Relaxed surfaces of LiAgGaF5 (C2/c)

Miller indices refer to the conventional cell with roughly a = 6.7 Å, b = 9.3 Å, c = 7.5 Å, beta = 113.6°. A slab's termination, or an adsorbate's site, needn't be the most stable one. Unless it was free, the lattice is the bulk crystal's, which may come from another functional.

A (110) slab (6 Ag, 30 F, 6 Ga and 6 Li atoms), relaxed in r2SCAN:
48
Lattice="5.6192 0 0 -1.6569 7.1095 0 0 0 28.0685" pbc="T T F"
F 0.248 5.21 7.227
F 2.753 2.061 7.362
Ag 3.844 4.218 7.426
Li 4.23 1.121 7.954
F 0.064 2.19 7.996
F 2.416 6.447 8.293
F 1.503 0.138 8.921
Ga 1.677 2.054 8.899
Ga 0.851 5.581 8.912
F 1.909 3.955 8.982
F -0.672 4.725 9.668
F 3.336 1.886 9.843
F 0.696 2.094 10.523
Li 4.692 3.076 10.506
Ag 3.626 6.754 10.591
F 1.428 5.91 10.663
F 4.219 3.386 12.259
Ag 2.23 2.101 12.375
Li 1.056 5.966 12.45
F -0.536 6.946 12.525
F 4.107 0.027 12.93
F 0.72 4.463 13.474
F 0.179 1.909 13.886
Ga 0 0 14.034
Ga -0.828 3.555 14.034
F 3.783 5.201 14.182
F 3.242 2.646 14.594
F -0.144 7.082 15.138
F 4.498 0.164 15.543
Li 2.907 1.143 15.619
Ag 1.733 5.008 15.694
F -0.257 3.724 15.81
F 2.534 1.199 17.406
Ag 0.337 0.356 17.478
F 3.266 5.015 17.546
Li -0.73 4.033 17.563
F 0.627 5.223 18.226
F 4.635 2.384 18.4
F 2.053 3.154 19.086
F 2.46 6.971 19.148
Ga 3.111 1.529 19.156
Ga 2.285 5.055 19.17
F 1.547 0.662 19.776
F 3.898 4.92 20.072
Li -0.268 5.988 20.114
Ag 0.118 2.892 20.643
F 1.209 5.049 20.707
F 3.714 1.899 20.842

A (10-2) slab (12 Ag, 60 F, 12 Ga and 12 Li atoms), relaxed in r2SCAN:
96
Lattice="9.1147 0 0 0 12.3167 0 0 0 24.3743" pbc="T T F"
F 3.528 3.549 6.729
F 5.586 9.708 6.729
F 4.084 0.995 7.386
F 5.031 7.153 7.386
Ag 2.961 5.716 7.601
Ag 6.153 11.874 7.601
F 0.667 5.934 7.715
F 8.447 12.092 7.715
F 6.313 2.098 7.939
Ga 4.606 2.725 7.889
F 2.802 8.256 7.939
Ga 4.509 8.883 7.889
Li 6.138 5.907 8.083
Li 2.976 12.065 8.083
F 5.213 4.407 8.487
F 3.901 10.565 8.487
F 8.528 3.854 9.093
F 0.586 10.012 9.093
F 1.622 0.179 9.178
F 7.492 6.337 9.178
Li 7.376 2.463 9.412
Ga 0.097 5.568 9.408
Li 1.738 8.621 9.412
Ga 9.018 11.726 9.408
F 3.775 2.464 9.553
F 5.339 8.623 9.553
F 1.782 4.77 9.834
F 7.332 10.929 9.834
Ag 1.242 2.451 10.032
Ag 7.872 8.61 10.032
F 8.373 1.053 10.108
F 0.741 7.211 10.108
F 4.969 0.379 10.742
F 4.146 6.537 10.742
F 6.179 2.746 10.871
F 2.936 8.905 10.871
Li 2.92 5.228 11.176
Li 6.195 11.386 11.176
Ga 4.478 2.081 11.342
F 8.569 5.244 11.284
Ga 4.637 8.239 11.342
F 0.546 11.402 11.284
Ag 6.094 5.137 11.408
Ag 3.021 11.296 11.408
F 2.765 1.408 11.753
F 3.967 3.818 11.841
F 6.35 7.566 11.753
F 5.148 9.977 11.841
F 0.591 3.139 12.533
F 8.524 9.297 12.533
F 1.792 5.55 12.621
F 7.322 11.708 12.621
Ag 7.578 1.82 12.967
Ga 0.08 4.876 13.032
Ag 1.537 7.978 12.967
Ga 9.035 11.035 13.032
F 5.103 1.714 13.09
F 4.012 7.872 13.09
Li 1.637 1.73 13.198
Li 7.477 7.888 13.198
F 7.493 4.211 13.504
F 1.621 10.369 13.504
F 0.412 0.42 13.633
F 8.703 6.578 13.633
Ag 3.315 4.506 14.342
F 5.299 5.905 14.267
Ag 5.8 10.664 14.342
F 3.816 12.063 14.267
F 2.775 2.187 14.541
F 6.34 8.345 14.541
F 0.782 4.493 14.821
F 8.333 10.651 14.821
Ga 4.46 1.389 14.966
Li 6.296 4.494 14.963
Ga 4.654 7.548 14.966
Li 2.819 10.653 14.963
F 6.18 0.62 15.197
F 2.935 6.779 15.197
F 5.144 3.103 15.281
F 3.971 9.262 15.281
F 8.459 2.551 15.887
F 0.656 8.709 15.887
Li 7.534 1.05 16.292
Li 1.581 7.208 16.292
F 7.359 4.86 16.435
F 1.755 11.018 16.435
Ga 9.066 4.233 16.486
Ga 0.049 10.391 16.486
F 3.89 1.024 16.66
F 5.225 7.182 16.66
Ag 1.596 1.241 16.773
Ag 7.519 7.4 16.773
F 0.473 5.962 16.988
F 8.641 12.121 16.988
F 1.029 3.408 17.645
F 8.086 9.566 17.645

A (11-2) slab (8 Ag, 40 F, 8 Ga and 8 Li atoms), relaxed in r2SCAN with the first 28 atoms held:
64
Lattice="5.6192 0 0 0.416 10.7367 0 0 0 27.3221" pbc="T T F"
F 0.699 7.864 11.322
Li 1.125 6.059 11.362
Ag 3.518 0.807 11.457
F 5.023 2.711 11.704
F 2.393 3.006 11.732
Ga 3.846 4.155 11.99
Ga 1.244 9.524 11.99
F 5.299 5.305 12.248
F 2.669 5.6 12.277
Ag 4.174 7.503 12.524
Li 0.948 2.252 12.618
F 1.373 0.447 12.659
F 5.253 9.646 12.964
F 2.149 8.641 13.439
F 3.77 3.824 13.883
F 0.666 2.82 14.358
F 4.129 1.283 14.663
Li 4.971 10.214 14.704
Ag 1.745 4.963 14.798
F 3.25 6.866 15.045
F 0.62 7.161 15.074
Ga 4.675 2.942 15.332
Ga 2.073 8.311 15.332
F 3.526 9.46 15.59
F 0.896 9.755 15.618
Ag 1.985 0.922 15.865
F 5.22 4.602 16
Li 4.794 6.407 15.96
F 2.11 6.335 7.278
F 4.542 5.074 7.694
F 1.067 1.085 8.143
Li 2.697 1.908 8.065
F 2.337 3.635 8.078
Ag 5.722 7.113 8.116
F 4.49 9.498 8.222
F 1.447 9.227 8.389
Ga 2.946 5.375 8.587
Ga 5.87 10.583 8.679
F 4.228 1.27 8.813
Ag 0.135 3.432 8.994
Li 3.046 8.69 9.172
F 3.622 6.976 9.395
F 1.392 5.457 9.681
F 3.864 4.451 10.11
F 5.97 10.498 10.54
F 2.809 9.449 10.937
F 3.11 3.017 16.385
F 5.568 1.968 16.783
F 2.055 8.015 17.213
F 4.527 7.009 17.641
F 2.297 5.49 17.927
Li 2.873 3.775 18.15
Ag 5.784 9.034 18.328
F 1.275 0.459 18.509
Ga 5.668 1.883 18.643
Ga 2.973 7.091 18.735
F 4.472 3.238 18.933
F 1.429 2.968 19.1
F 4.436 0.644 19.179
Ag 5.817 5.353 19.206
F 3.582 8.831 19.245
Li 3.222 10.558 19.257
F 1.377 7.392 19.628
F 3.809 6.131 20.045

A (001) slab (8 Ag, 40 F, 8 Ga and 8 Li atoms), relaxed in r2SCAN:
64
Lattice="6.5745 0 0 0 9.1147 0 0 0 27.8563" pbc="T T F"
F 4.576 4.889 7.341
Li 4.728 6.768 7.382
F 5.915 8.099 7.592
F 1.891 4.534 7.846
F 5.988 1.524 8.128
Ag 6.445 3.721 8.189
F 3.318 6.75 8.548
Ga 3.384 4.873 8.831
Ga 0.012 0.015 8.931
F 1.704 0.621 9.246
F 3.587 3.094 9.422
F 4.972 5.207 9.848
F 0.358 7.55 9.858
Li 2.569 1.86 10.382
F 5.759 0.642 10.547
F 2.306 5.209 10.454
Ag 2.575 7.751 10.637
Li 5.952 6.364 10.815
Ag 5.585 3.155 10.887
F 1.429 2.888 11.519
F 4.747 7.47 11.636
F 3.421 0.716 11.672
F 0.107 5.165 11.993
Ga 1.876 4.592 12.198
Ga 5.079 0.077 12.278
F 3.621 4.015 12.609
F 0.208 8.638 12.85
F 2.3 6.313 12.897
F 5.47 1.786 12.966
Ag 4.494 6.061 13.879
Li 1.24 7.476 13.894
F 4.244 8.562 13.888
Ag 1.119 1.504 13.977
Li 4.373 2.919 13.963
F 1.369 4.004 13.968
F 0.143 6.343 14.89
F 3.313 1.756 14.96
F 5.406 4.081 15.006
F 1.992 8.573 15.248
Ga 0.534 4.634 15.578
Ga 3.737 0.035 15.658
F 5.506 0.608 15.863
F 0.866 2.912 16.22
F 2.193 5.273 16.184
F 4.184 7.446 16.337
Li 6.235 1.806 17.041
Ag 0.028 7.712 16.97
Ag 3.038 3.194 17.219
F 6.429 5.2 17.309
F 3.307 0.651 17.402
Li 3.044 6.417 17.474
F 0.641 0.65 18.008
F 5.255 2.993 17.998
F 2.026 7.651 18.434
F 3.909 5.179 18.61
Ga 5.601 4.572 18.926
Ga 2.229 0.316 19.025
F 2.295 2.193 19.308
F 6.199 6.082 19.728
Ag 5.742 8.278 19.668
F 3.722 9.091 20.01
F 6.273 3.542 20.264
F 1.038 0.332 20.516
Li 0.885 2.211 20.474
